Relaxed structures from a DFT study of MoF6 adsorbed on Si0.5Ge0.5(100)-(2×1), with one Cl on each dimer atom

They can include metastable forms and reference structures, such as a clean host or a free molecule. Learned potentials proposed many of the starting structures, and made any amorphous part.

A slab (Cl8F6Ge28H16MoSi28), relaxed in r2SCAN+rVV10 with the first 32 atoms held:
87
Lattice="11.0667 0 0 0 11.0667 0 0 0 32" pbc="T T F"
H 3.596 0.844 5.008
H 9.13 0.837 5.006
H 4.705 1.918 5.013
H 10.255 1.961 5.027
H 0.814 3.579 5.035
H 6.37 3.603 5.013
H 1.926 4.693 5.019
H 7.489 4.716 5.039
H 9.122 6.337 5.039
H 3.593 6.367 5
H 4.722 7.495 5.027
H 10.248 7.492 5.04
H 0.82 9.111 5.042
H 6.348 9.117 5.04
H 1.931 10.231 5.012
H 7.464 10.232 5.009
Ge 2.767 0 5.954
Ge 8.3 0 5.954
Si 0 2.767 5.954
Ge 5.533 2.767 5.954
Ge 2.767 5.533 5.954
Si 8.3 5.533 5.954
Si 0 8.3 5.954
Si 5.533 8.3 5.954
Si 1.383 1.383 7.337
Ge 6.917 1.383 7.337
Si 4.15 4.15 7.337
Ge 9.683 4.15 7.337
Si 1.383 6.917 7.337
Si 6.917 6.917 7.337
Ge 4.15 9.683 7.337
Ge 9.683 9.683 7.337
Si 2.724 2.807 8.666
Si 0.047 5.515 8.697
Ge 5.534 5.534 8.716
Ge 2.751 8.281 8.736
Si 8.261 8.301 8.682
Si 5.549 11.047 8.708
Ge 0.002 0.041 8.758
Ge 8.332 2.74 8.777
Ge 4.116 1.384 9.978
Ge 9.663 6.9 9.991
Si 1.366 4.129 10.12
Si 6.936 4.161 10.052
Si 1.399 9.699 10.063
Si 9.716 1.398 10.216
Ge 4.16 6.924 10.209
Ge 6.908 9.664 10.157
Ge 5.538 2.773 11.359
Si 8.277 5.536 11.363
Ge 11.055 8.321 11.38
Si 2.774 11.06 11.365
Si 0.035 2.767 11.562
Ge 2.724 5.497 11.594
Si 5.538 8.306 11.626
Ge 8.343 11.057 11.617
Si 1.441 1.298 12.812
Si 6.973 6.842 12.835
Si 4.105 9.774 12.837
Ge 6.834 1.415 12.918
Ge 4.222 4.1 12.922
Ge 9.649 4.229 12.85
Ge 1.293 6.965 12.94
Si 9.777 9.629 12.914
Si 5.015 0.451 14.122
Ge 3.273 2.188 14.103
Ge 7.761 3.321 14.124
Si 6.042 5.091 14.115
Ge 8.801 7.777 14.095
Ge 2.264 8.885 14.1
Si 0.489 10.625 14.087
Si 10.542 6.021 14.158
Cl 11.041 0.207 15.962
Cl 11.015 5.402 16.049
Cl 5.555 5.595 16.036
Cl 2.741 2.703 16.134
Cl 8.078 8.334 16.059
Cl 2.929 8.38 16.097
Cl 5.497 11.041 16.05
Cl 8.255 2.835 16.171
F 11.03 8.353 17.009
Mo 11.013 8.386 18.842
F 1.466 9.404 18.844
F 9.996 9.907 18.791
F 0.964 6.864 18.864
F 9.494 7.368 18.851
F 10.997 8.419 20.671

A slab (Cl8F6Ge28H16MoSi28), relaxed in r2SCAN+rVV10 with the first 32 atoms held:
87
Lattice="11.0667 0 0 0 11.0667 0 0 0 32" pbc="T T F"
H 3.596 0.844 5.008
H 9.13 0.837 5.006
H 4.705 1.918 5.013
H 10.255 1.961 5.027
H 0.814 3.579 5.035
H 6.37 3.603 5.013
H 1.926 4.693 5.019
H 7.489 4.716 5.039
H 9.122 6.337 5.039
H 3.593 6.367 5
H 4.722 7.495 5.027
H 10.248 7.492 5.04
H 0.82 9.111 5.042
H 6.348 9.117 5.04
H 1.931 10.231 5.012
H 7.464 10.232 5.009
Ge 2.767 0 5.954
Ge 8.3 0 5.954
Si 0 2.767 5.954
Ge 5.533 2.767 5.954
Ge 2.767 5.533 5.954
Si 8.3 5.533 5.954
Si 0 8.3 5.954
Si 5.533 8.3 5.954
Si 1.383 1.383 7.337
Ge 6.917 1.383 7.337
Si 4.15 4.15 7.337
Ge 9.683 4.15 7.337
Si 1.383 6.917 7.337
Si 6.917 6.917 7.337
Ge 4.15 9.683 7.337
Ge 9.683 9.683 7.337
Si 2.726 2.804 8.668
Si 0.049 5.513 8.697
Ge 5.537 5.532 8.718
Ge 2.754 8.278 8.735
Si 8.258 8.303 8.681
Si 5.546 11.049 8.711
Ge -0.001 0.044 8.756
Ge 8.329 2.744 8.78
Ge 4.116 1.385 9.991
Ge 9.661 6.899 9.982
Si 1.368 4.125 10.121
Si 6.935 4.162 10.065
Si 1.399 9.7 10.054
Si 9.712 1.401 10.216
Ge 4.164 6.921 10.21
Ge 6.904 9.666 10.157
Ge 5.537 2.774 11.381
Si 8.283 5.544 11.368
Ge 11.053 8.321 11.361
Si 2.767 11.053 11.369
Si 0.034 2.766 11.563
Ge 2.732 5.489 11.594
Si 5.538 8.307 11.629
Ge 8.334 11.063 11.618
Si 1.433 1.292 12.816
Si 6.973 6.846 12.842
Si 4.1 9.769 12.842
Ge 6.832 1.416 12.944
Ge 9.654 4.233 12.853
Ge 1.295 6.964 12.913
Si 9.773 9.627 12.891
Ge 4.219 4.098 12.95
Si 5.009 0.438 14.137
Ge 3.257 2.179 14.117
Ge 7.774 3.33 14.137
Si 6.043 5.103 14.132
Si 10.551 6.037 14.145
Ge 8.815 7.78 14.087
Ge 2.247 8.878 14.09
Si 0.48 10.605 14.077
Cl 11.046 0.046 15.995
Cl 5.563 5.711 16.027
Cl 5.492 10.916 16.036
Cl 2.58 2.686 16.109
Cl 8.405 2.849 16.149
Cl 11.018 5.556 16.075
Cl 8.274 8.317 16.11
Cl 2.743 8.39 16.137
F 5.483 2.785 17.24
F 5.074 0.999 19.062
F 7.255 2.39 19.094
Mo 5.469 2.787 19.072
F 3.682 3.184 19.066
F 5.863 4.574 19.063
F 5.455 2.789 20.902

A slab (Cl8F6Ge28H16MoSi28), relaxed in r2SCAN+rVV10 with the first 32 atoms held:
87
Lattice="11.0667 0 0 0 11.0667 0 0 0 32" pbc="T T F"
H 3.596 0.844 5.008
H 9.13 0.837 5.006
H 4.705 1.918 5.013
H 10.255 1.961 5.027
H 0.814 3.579 5.035
H 6.37 3.603 5.013
H 1.926 4.693 5.019
H 7.489 4.716 5.039
H 9.122 6.337 5.039
H 3.593 6.367 5
H 4.722 7.495 5.027
H 10.248 7.492 5.04
H 0.82 9.111 5.042
H 6.348 9.117 5.04
H 1.931 10.231 5.012
H 7.464 10.232 5.009
Ge 2.767 0 5.954
Ge 8.3 0 5.954
Si 0 2.767 5.954
Ge 5.533 2.767 5.954
Ge 2.767 5.533 5.954
Si 8.3 5.533 5.954
Si 0 8.3 5.954
Si 5.533 8.3 5.954
Si 1.383 1.383 7.337
Ge 6.917 1.383 7.337
Si 4.15 4.15 7.337
Ge 9.683 4.15 7.337
Si 1.383 6.917 7.337
Si 6.917 6.917 7.337
Ge 4.15 9.683 7.337
Ge 9.683 9.683 7.337
Si 2.727 2.804 8.672
Si 0.042 5.517 8.705
Ge 5.537 5.534 8.726
Ge 2.761 8.274 8.736
Si 8.258 8.299 8.688
Si 5.543 11.048 8.718
Ge 0.002 0.045 8.759
Ge 8.325 2.752 8.785
Ge 4.122 1.394 9.996
Ge 9.643 6.888 9.999
Si 1.408 9.698 10.046
Si 1.373 4.133 10.117
Si 6.934 4.169 10.076
Si 9.71 1.405 10.207
Ge 4.165 6.924 10.219
Ge 6.894 9.652 10.16
Ge -0.001 8.314 11.348
Ge 5.529 2.793 11.394
Si 8.26 5.546 11.413
Si 2.776 11.049 11.368
Ge 8.322 0.002 11.612
Si 0.032 2.78 11.566
Ge 2.751 5.471 11.625
Si 5.555 8.279 11.678
Si 1.438 1.305 12.79
Si 9.777 9.632 12.846
Ge 6.846 1.436 12.935
Ge 9.641 4.216 12.874
Si 6.926 6.78 12.931
Ge 1.297 6.957 12.916
Si 4.11 9.767 12.854
Ge 4.291 4.156 12.99
Si 5.011 0.465 14.133
Ge 3.266 2.195 14.104
Ge 8.822 7.794 14.071
Ge 2.22 8.905 14.091
Si 0.467 10.626 14.056
Ge 7.739 3.357 14.182
Si 10.54 6.038 14.159
Si 5.999 5.143 14.529
F 4.839 6.292 15.207
F 5.307 4.069 15.815
F 6.914 5.757 15.892
Cl 11.02 0.063 15.965
Cl 2.559 2.518 16.121
Cl 8.453 2.66 16.11
Cl 11.018 5.557 16.085
Cl 8.432 8.515 16.075
Cl 5.487 11.023 16.059
Cl 2.597 8.54 16.189
F 3.416 5.454 16.94
Mo 5.177 5.679 17.32
Cl 5.597 7.79 17.796
F 6.514 4.658 17.997
F 4.53 5.495 19.044

A slab (Cl8F6Ge28H16MoSi28, net moment 1 μB), relaxed in r2SCAN+rVV10 with the first 32 atoms held:
87
Lattice="11.0667 0 0 0 11.0667 0 0 0 32" pbc="T T F"
H 3.596 0.844 5.008
H 9.13 0.837 5.006
H 4.705 1.918 5.013
H 10.255 1.961 5.027
H 0.814 3.579 5.035
H 6.37 3.603 5.013
H 1.926 4.693 5.019
H 7.489 4.716 5.039
H 9.122 6.337 5.039
H 3.593 6.367 5
H 4.722 7.495 5.027
H 10.248 7.492 5.04
H 0.82 9.111 5.042
H 6.348 9.117 5.04
H 1.931 10.231 5.012
H 7.464 10.232 5.009
Ge 2.767 0 5.954
Ge 8.3 0 5.954
Si 0 2.767 5.954
Ge 5.533 2.767 5.954
Ge 2.767 5.533 5.954
Si 8.3 5.533 5.954
Si 0 8.3 5.954
Si 5.533 8.3 5.954
Si 1.383 1.383 7.337
Ge 6.917 1.383 7.337
Si 4.15 4.15 7.337
Ge 9.683 4.15 7.337
Si 1.383 6.917 7.337
Si 6.917 6.917 7.337
Ge 4.15 9.683 7.337
Ge 9.683 9.683 7.337
Si 2.729 2.802 8.671
Si 0.041 5.518 8.706
Ge 5.537 5.535 8.727
Ge 2.759 8.277 8.734
Si 8.257 8.298 8.69
Si 5.544 11.045 8.719
Ge 0.001 0.045 8.76
Ge 8.325 2.752 8.784
Ge 4.122 1.391 9.995
Ge 9.639 6.886 10.004
Si 1.407 9.698 10.046
Si 1.373 4.131 10.112
Si 6.935 4.169 10.075
Si 9.707 1.404 10.207
Ge 4.165 6.929 10.217
Ge 6.895 9.649 10.164
Ge 11.064 8.313 11.348
Ge 5.533 2.791 11.393
Si 8.254 5.545 11.424
Si 2.777 11.047 11.368
Ge 8.319 0.002 11.618
Si 0.032 2.779 11.561
Ge 2.751 5.474 11.619
Si 5.555 8.275 11.69
Si 1.432 1.302 12.784
Si 9.77 9.626 12.846
Ge 6.85 1.444 12.943
Ge 9.649 4.213 12.873
Ge 1.3 6.959 12.914
Si 4.112 9.772 12.861
Ge 4.293 4.161 12.975
Si 6.91 6.762 12.952
Si 5.012 0.475 14.141
Ge 3.261 2.199 14.099
Ge 8.826 7.775 14.084
Ge 2.224 8.902 14.093
Si 0.468 10.619 14.061
Ge 7.764 3.353 14.193
Si 10.552 6.03 14.158
Si 5.996 5.097 14.625
F 4.835 6.245 15.253
F 5.342 4 15.775
F 6.927 5.733 15.939
Cl 11.039 0.061 15.971
Cl 2.541 2.548 16.104
Cl 8.495 2.633 16.106
Cl 11.032 5.544 16.082
Cl 8.494 8.504 16.091
Cl 5.482 11.041 16.069
Cl 2.594 8.524 16.188
F 3.445 5.434 17.055
Mo 5.186 5.749 17.445
Cl 5.625 7.893 17.77
F 6.494 4.672 18.075
F 4.578 5.708 19.192
